Relaxed surfaces of MgHf2Ni9 (R-3m)

Miller indices refer to the conventional cell with roughly a = 5.2 Å, c = 19.0 Å. A slab's termination, or an adsorbate's site, needn't be the most stable one. Unless it was free, the lattice is the bulk crystal's, which may come from another functional.

A (20-25) slab (12 Hf, 6 Mg and 54 Ni atoms, net moment 8.8 μB), relaxed in r2SCAN:
72
Lattice="5.2133 0 0 -2.6067 14.6861 0 0 0 25.3287" pbc="T T F"
Hf 0 3.501 7.69
Ni 2.607 3.474 7.676
Mg 2.607 6.228 7.674
Ni -1.357 10.97 7.677
Ni 1.357 10.97 7.677
Ni -1.28 13.577 7.916
Ni 1.28 13.577 7.916
Ni 1.364 1.341 8.029
Ni 3.849 1.341 8.029
Hf 0 8.75 7.976
Ni 0 6.165 8.131
Ni 2.607 8.88 8.166
Ni 2.607 12.128 9.397
Ni 1.281 4.771 9.534
Ni 3.932 4.771 9.534
Hf 0 12.036 9.591
Ni 1.348 7.368 9.717
Ni 3.865 7.368 9.717
Mg 0 0.028 9.841
Ni 0 14.645 9.766
Ni -1.368 9.878 9.93
Ni 1.368 9.878 9.93
Hf 2.607 2.556 9.959
Ni 0 2.633 10.058
Ni 0 5.868 11.316
Hf 2.607 5.861 11.536
Ni -1.209 13.314 11.531
Ni 1.209 13.314 11.531
Ni 1.307 1.164 11.733
Ni 3.906 1.164 11.733
Mg 0 8.46 11.666
Ni 2.607 8.508 11.677
Ni 1.216 3.686 11.878
Ni 3.997 3.686 11.878
Hf 2.607 11.137 11.869
Ni 0 11.088 11.995
Ni 0 14.411 13.334
Ni 1.391 7.127 13.451
Ni 3.823 7.127 13.451
Hf 2.607 14.363 13.459
Ni -1.3 9.649 13.596
Ni 1.3 9.649 13.596
Ni 0 2.305 13.652
Mg 2.607 2.353 13.662
Hf 0 4.952 13.793
Ni -1.209 12.185 13.797
Ni 1.209 12.185 13.797
Ni 2.607 4.945 14.012
Ni 2.607 8.18 15.271
Ni 1.238 0.935 15.399
Ni 3.975 0.935 15.399
Hf 0 8.257 15.369
Mg 2.607 10.785 15.488
Ni 1.258 3.445 15.612
Ni 3.955 3.445 15.612
Ni 0 10.855 15.562
Hf 0 13.463 15.738
Ni 1.325 6.042 15.795
Ni 3.888 6.042 15.795
Ni 2.607 13.371 15.932
Ni 0 1.933 17.163
Ni 2.607 4.648 17.198
Ni -1.242 9.473 17.3
Ni 1.242 9.473 17.3
Hf 2.607 2.063 17.353
Ni -1.28 11.922 17.413
Ni 1.28 11.922 17.413
Hf 2.607 7.312 17.639
Mg 0 4.585 17.654
Ni 0 7.339 17.652
Ni -1.357 14.529 17.652
Ni 1.357 14.529 17.652

A (10-14) slab (8 Hf, 4 Mg and 36 Ni atoms, net moment 5.5 μB), relaxed in r2SCAN with the first 18 atoms held:
48
Lattice="5.2133 0 0 0 8.718 0 0 0 27.6808" pbc="T T F"
Hf 0 5.726 11.989
Ni 2.607 5.73 12.129
Ni 0 3.118 12.399
Mg 2.607 3.118 12.399
Ni 2.607 0.505 12.668
Hf 0 0.509 12.808
Ni 1.393 7.181 13.649
Ni 3.82 7.181 13.649
Ni 1.303 4.676 14.031
Ni 3.91 4.676 14.031
Ni 1.214 2.172 14.414
Ni 4 2.172 14.414
Hf 2.607 0.125 15.255
Ni 0 0.129 15.395
Mg 0 6.235 15.664
Ni 2.607 6.235 15.664
Ni 0 3.623 15.934
Hf 2.607 3.627 16.074
Ni 1.33 7.064 7.637
Ni 3.883 7.064 7.637
Ni 1.245 4.601 7.959
Ni 3.968 4.601 7.959
Hf 2.607 2.482 8.676
Ni 0 2.725 8.879
Mg 0 0.117 8.99
Ni 2.607 8.65 9.12
Ni 0 6.136 9.402
Hf 2.607 6.065 9.61
Ni 1.241 4.036 10.391
Ni 3.972 4.036 10.391
Ni 1.316 1.548 10.701
Ni 3.898 1.548 10.701
Ni 1.369 7.78 11.133
Ni 3.844 7.78 11.133
Ni 1.263 1.601 16.923
Ni 3.95 1.601 16.923
Ni 1.338 7.766 17.302
Ni 3.875 7.766 17.302
Ni 1.345 5.255 17.667
Ni 3.868 5.255 17.667
Hf 0 3.202 18.537
Ni 0 0.544 18.623
Ni 2.607 3.216 18.589
Mg 2.607 0.609 19.075
Ni 2.607 6.68 19.12
Hf 0 6.818 19.311
Ni 1.356 4.782 20.052
Ni 3.857 4.782 20.052

A (10-11) slab (6 Hf, 3 Mg and 27 Ni atoms, net moment 5 μB), relaxed in r2SCAN with the first 12 atoms held:
36
Lattice="5.2133 0 0 -2.6067 6.4831 0 0 0 27.2143" pbc="T T F"
Hf 2.607 2.459 11.892
Ni 0 2.392 12.014
Ni -1.214 4.651 12.195
Ni 1.214 4.651 12.195
Ni 1.303 0.524 13.127
Ni 3.91 0.524 13.127
Ni 1.214 2.88 14.059
Ni 4 2.88 14.059
Ni 0 5.139 14.24
Hf 2.607 5.072 14.362
Ni 0 1.048 15.323
Mg 2.607 1.048 15.323
Hf 0 1.368 7.555
Ni 2.607 1.347 7.731
Ni -1.373 3.541 7.834
Ni 1.373 3.541 7.834
Ni -1.284 5.934 8.674
Ni 1.284 5.934 8.674
Ni 1.357 1.82 9.676
Ni 3.856 1.82 9.676
Ni 2.607 4.101 9.843
Hf 0 4.03 9.968
Ni 2.607 0.009 10.93
Mg 2.607 6.461 10.91
Hf 0 3.514 16.304
Ni 2.607 3.448 16.416
Ni -1.356 5.695 16.576
Ni 1.356 5.695 16.576
Ni 1.27 1.544 17.488
Ni 3.943 1.544 17.488
Ni -1.36 4.012 18.46
Ni 1.36 4.012 18.46
Ni 2.607 6.155 18.544
Hf 0 6.193 18.815
Ni 2.607 2.212 19.326
Mg 0 2.073 19.703

A (10-17) slab (10 Hf, 5 Mg and 45 Ni atoms, net moment 7.5 μB), relaxed in r2SCAN with the first 20 atoms held:
60
Lattice="5.2133 0 0 -2.6067 12.2778 0 0 0 26.844" pbc="T T F"
Ni 0 2.446 11.308
Ni -1.393 8.028 12.138
Ni 1.393 8.028 12.138
Mg 0 0 12.263
Ni 2.607 0 12.263
Ni 1.214 4.25 12.387
Ni 4 4.25 12.387
Ni 2.607 9.832 13.217
Ni 1.303 1.937 13.422
Ni 3.91 1.937 13.422
Hf 0 9.872 13.351
Hf 0 6.279 13.493
Ni 2.607 6.32 13.627
Ni -1.214 11.902 14.457
Ni 1.214 11.902 14.457
Ni 0 3.874 14.581
Mg 2.607 3.874 14.581
Ni -1.393 8.124 14.706
Ni 1.393 8.124 14.706
Ni 2.607 1.428 15.536
Mg 2.607 4.46 7.636
Ni 1.327 0.235 7.659
Ni 3.886 0.235 7.659
Ni 0 4.831 7.994
Ni 2.607 2.091 8.668
Hf 0 2.213 8.662
Ni 1.396 6.514 8.878
Ni 3.817 6.514 8.878
Hf 2.607 10.671 8.893
Ni 0 10.998 9.069
Mg 0 8.487 9.811
Ni 1.259 4.124 9.853
Ni 3.955 4.124 9.853
Ni 2.607 8.388 9.982
Ni 1.315 0.413 10.079
Ni 3.898 0.413 10.079
Ni 0 5.982 10.868
Hf 2.607 5.989 11.088
Ni -1.308 10.337 11.084
Ni 1.308 10.337 11.084
Hf 2.607 2.375 11.216
Hf 0 1.471 15.639
Ni 1.31 5.831 15.77
Ni 3.903 5.831 15.77
Hf 2.607 10.179 15.754
Ni 0 10.24 15.992
Ni 1.273 3.473 16.758
Ni 3.94 3.473 16.758
Ni 2.607 7.798 16.879
Mg 0 7.693 17.027
Ni -1.286 12.035 17.092
Ni 1.286 12.035 17.092
Ni 0 5.184 17.783
Ni -1.339 9.711 17.929
Ni 1.339 9.711 17.929
Hf 2.607 5.466 17.954
Ni 0 1.682 18.146
Hf 2.607 1.711 18.109
Ni 1.262 3.623 19.164
Ni 3.951 3.623 19.164

A (01-15) slab (8 Hf, 4 Mg and 36 Ni atoms, net moment 6.6 μB), relaxed in r2SCAN with the first 20 atoms held:
48
Lattice="5.2133 0 0 2.6067 9.8177 0 0 0 25.8013" pbc="T T F"
Mg 2.607 2.333 10.676
Ni 5.213 2.333 10.676
Hf 5.213 8.451 10.947
Ni 2.607 8.59 10.952
Ni 1.214 4.283 11.75
Ni 4 4.283 11.75
Ni 1.303 0.603 12.126
Ni 3.91 0.603 12.126
Ni 4 6.741 12.501
Ni 6.427 6.741 12.501
Ni 2.607 2.434 13.3
Hf 5.213 2.573 13.305
Mg 2.607 8.691 13.576
Ni 5.213 8.691 13.576
Hf 2.607 4.99 13.847
Ni 5.213 5.13 13.852
Ni 1.393 0.822 14.65
Ni 3.82 0.822 14.65
Ni 3.91 6.96 15.026
Ni 6.517 6.96 15.026
Hf 5.213 9.521 7.584
Ni 2.607 9.393 7.66
Mg 5.213 5.78 7.755
Ni 2.607 5.706 7.996
Hf 5.213 2.119 8.082
Ni 2.607 2.184 8.217
Ni 3.857 7.719 8.807
Ni 6.57 7.719 8.807
Ni 1.295 4.031 9.185
Ni 3.919 4.031 9.185
Ni 1.234 0.402 9.578
Ni 3.98 0.402 9.578
Ni 5.213 5.891 10.386
Hf 2.607 6.04 10.43
Ni 1.399 3.271 15.408
Ni 3.814 3.271 15.408
Hf 5.213 8.921 16.145
Ni 2.607 8.773 16.205
Mg 5.213 5.235 16.446
Ni 2.607 5.271 16.518
Hf 5.213 1.489 16.761
Ni 2.607 1.641 16.867
Ni 3.837 7.172 17.485
Ni 6.59 7.172 17.485
Ni 1.353 3.511 17.79
Ni 3.861 3.511 17.79
Ni 3.902 9.579 18.17
Ni 6.525 9.579 18.17

A (11-20) slab (8 Hf, 4 Mg and 36 Ni atoms, net moment 5.8 μB), relaxed in r2SCAN:
48
Lattice="6.9875 0 0 3.0978 8.149 0 0 0 25.4267" pbc="T T F"
Ni 2.223 0.104 7.798
Ni 5.972 1.751 7.792
Ni 7.766 7.948 7.776
Mg 5.045 4.106 8.707
Hf 1.284 2.314 8.793
Hf 8.8 5.87 8.823
Ni 3.806 1.755 8.858
Ni 6.27 6.417 8.914
Ni 3.125 8.097 8.866
Ni 2.205 0.213 10.094
Ni 6.004 2.093 10.122
Ni 2.824 3.917 10.133
Ni 7.28 4.277 10.149
Ni 4.081 6.118 10.084
Ni 7.91 7.967 10.095
Hf 3.735 1.825 11.449
Ni 1.195 2.374 11.354
Ni 5.049 4.103 11.354
Ni 8.911 5.823 11.354
Mg 0.013 0.023 11.469
Hf 6.358 6.367 11.456
Ni 2.823 3.942 12.609
Ni 7.28 4.253 12.61
Ni 6.018 2.058 12.704
Ni 4.073 6.132 12.723
Ni 2.237 0.178 12.817
Ni 7.865 8.017 12.817
Hf 1.316 2.293 13.971
Mg 5.056 4.097 13.958
Hf 8.778 5.9 13.977
Ni 6.994 0.029 14.072
Ni 3.869 1.748 14.073
Ni 6.237 6.448 14.072
Ni 2.238 0.202 15.277
Ni 6.026 2.044 15.343
Ni 2.867 3.892 15.332
Ni 7.248 4.287 15.332
Ni 4.059 6.168 15.304
Ni 7.867 7.992 15.293
Ni 1.227 2.342 16.513
Hf 3.758 1.796 16.603
Ni 5.07 4.022 16.56
Ni 8.848 5.829 16.569
Hf 6.327 6.388 16.633
Mg 6.99 0.031 16.72
Ni 7.266 4.179 17.629
Ni 4.027 5.826 17.635
Ni 2.724 3.873 17.65

A (11-23) slab (10 Hf, 5 Mg and 45 Ni atoms, net moment 8.1 μB), relaxed in r2SCAN with the first 22 atoms held:
60
Lattice="6.9875 0 0 1.9448 8.8178 0 0 0 26.8791" pbc="T T F"
Ni 3.098 3.17 11.442
Ni 4.07 7.578 11.442
Hf 6.831 0.034 11.818
Ni 7.866 4.324 11.854
Ni 5.317 4.168 12.152
Ni 6.223 8.592 12.318
Ni 2.125 1.072 12.647
Mg 3.098 5.481 12.647
Ni 6.96 2.371 12.975
Ni 7.866 6.794 13.141
Ni 5.317 6.639 13.44
Hf 4.407 2.11 13.475
Ni 2.125 3.384 13.851
Ni 3.098 7.793 13.851
Hf 6.831 4.658 14.227
Ni 5.921 0.129 14.263
Ni 5.317 8.792 14.561
Ni 4.278 4.397 14.727
Mg 1.153 1.287 15.056
Ni 2.125 5.696 15.056
Ni 6.96 6.994 15.384
Ni 5.921 2.6 15.55
Ni 8.225 8.143 7.694
Mg 5.008 4.986 7.872
Ni 4.121 0.588 8.005
Ni 2 1.737 8.376
Ni 2.812 6.47 8.435
Hf 6.386 1.756 8.639
Ni 7.241 6.221 8.68
Ni 5.018 7.361 9.044
Ni 4.065 2.882 9.064
Hf 1.804 4.191 9.327
Ni 2.855 8.592 9.431
Ni 7.263 8.398 9.786
Ni 6.237 3.975 9.888
Ni 4.043 5.223 10.214
Mg 3.135 0.839 10.368
Ni 1.909 6.547 10.586
Ni 0.878 2.185 10.699
Ni 5.352 2.018 11.013
Hf 6.338 6.295 11.069
Ni 3.359 2.457 15.873
Hf 4.402 6.742 15.87
Ni 2.105 7.973 16.249
Ni 1.183 3.612 16.255
Hf 4.874 0.484 16.578
Ni 5.91 4.796 16.667
Ni 3.402 4.606 17.001
Ni 2.35 0.244 17.113
Ni 7.139 1.455 17.501
Mg 8.147 5.849 17.61
Ni 4.905 2.769 17.871
Ni 5.909 7.216 17.97
Ni 3.418 7.053 18.202
Hf 2.408 2.6 18.289
Ni 7.009 3.608 18.399
Ni 8.163 8.307 18.524
Ni 3.963 0.597 18.948
Hf 4.927 5.129 18.901
Ni 1.421 0.384 19.207

A (11-26) slab (12 Hf, 6 Mg and 54 Ni atoms, net moment 9.8 μB), relaxed in r2SCAN with the first 26 atoms held:
72
Lattice="8.718 0 0 -3.1175 8.4745 0 0 0 27.054" pbc="T T F"
Ni 4.042 0.685 11.518
Ni 2.483 4.922 11.518
Ni 6.546 0.915 11.836
Hf 5.091 5.08 11.896
Ni -1.581 6.69 12.135
Ni -0.129 2.413 12.274
Mg 2.483 2.517 12.523
Ni 0.924 6.754 12.523
Ni 5.095 2.621 12.771
Ni 3.429 6.819 12.91
Hf 5.475 8.428 13.149
Ni 7.137 4.119 13.209
Ni 2.483 0.112 13.527
Ni 0.924 4.349 13.527
Ni 3.429 4.579 13.845
Hf 5.091 0.269 13.905
Ni 7.137 1.879 14.144
Ni 5.471 6.077 14.283
Ni 0.924 1.944 14.532
Mg -0.635 6.181 14.532
Ni 1.977 6.285 14.78
Ni 3.429 2.008 14.919
Hf 5.475 3.618 15.158
Ni 4.02 7.783 15.218
Ni -0.635 3.775 15.536
Ni -2.193 8.013 15.536
Ni 7.284 1.607 7.712
Ni 0.964 2.118 7.951
Hf -0.475 6.272 7.992
Ni 2.894 3.595 8.386
Mg 5.601 3.632 8.421
Ni 1.63 7.674 8.359
Ni 4.036 7.863 8.633
Ni -0.516 3.818 8.739
Ni -2.144 8 8.85
Hf 3.068 1.062 9.059
Ni 1.487 5.311 9.187
Ni 5.635 1.225 9.481
Ni 3.995 5.494 9.503
Ni 6.538 5.693 9.727
Hf -0.466 1.411 9.963
Ni 1.546 3.015 10.163
Ni -0.141 7.224 10.236
Ni 4.065 3.06 10.462
Mg 2.502 7.321 10.632
Ni 5.129 7.393 10.747
Ni 6.535 3.157 10.886
Hf -0.143 4.772 11.13
Ni 1.574 0.459 11.188
Hf 1.952 3.925 15.891
Ni 0.308 8.22 15.89
Ni 4.022 5.529 16.184
Ni 5.45 1.283 16.295
Mg 8.06 1.39 16.415
Ni 6.51 5.608 16.582
Ni 1.994 1.461 16.814
Ni 0.321 5.694 16.906
Hf 2.383 7.263 17.172
Ni 3.986 3.023 17.26
Ni 4.976 7.491 17.497
Ni 6.566 3.225 17.572
Ni 0.341 3.359 17.869
Hf -1.217 7.61 17.974
Ni 4.001 0.677 18.183
Ni 2.295 4.822 18.232
Ni 6.562 0.795 18.432
Mg 4.927 5.137 18.633
Ni 0.231 0.996 18.666
Ni -1.062 5.07 18.675
Hf 2.338 2.399 19.09
Ni 0.841 6.595 19.106
Ni 5.098 2.457 19.265
